Relaxed crystal structures

FeIrAs4 (P2/m), relaxed in r2SCAN:
{"group": "P2/m", "cell": {"a": 5.251, "b": 3.097, "c": 6.054, "beta": 89.97}, "sites": [["Fe", "1a", 0, 0, 0], ["Ir", "1h", 0.5, 0.5, 0.5], ["As", "2m", 0.1677, 0, 0.6434], ["As", "2n", 0.312, 0.5, 0.1244]]}

Mn3FeAs2 (P-4m2), relaxed in r2SCAN:
{"group": "P-4m2", "cell": {"a": 3.77, "c": 6.368}, "sites": [["Fe", "1a", 0, 0, 0], ["Mn", "1b", 0.5, 0.5, 0], ["Mn", "2g", 0, 0.5, 0.3309], ["As", "2g", 0, 0.5, 0.73]]}

MnFe3As2 (P4mm), relaxed in r2SCAN:
{"group": "P4mm", "cell": {"a": 3.684, "c": 6.301}, "sites": [["Fe", "2c", 0.5, 0, 0], ["Mn", "1a", 0, 0, 0.3357], ["As", "1a", 0, 0, 0.729], ["Fe", "1b", 0.5, 0.5, 0.6907], ["As", "1b", 0.5, 0.5, 0.279]]}

Mn2FeIrAs2 (P-4m2), relaxed in r2SCAN:
{"group": "P-4m2", "cell": {"a": 3.826, "c": 6.29}, "sites": [["Fe", "1a", 0, 0, 0], ["Ir", "1b", 0.5, 0.5, 0], ["Mn", "2g", 0, 0.5, 0.3229], ["As", "2g", 0, 0.5, 0.7257]]}
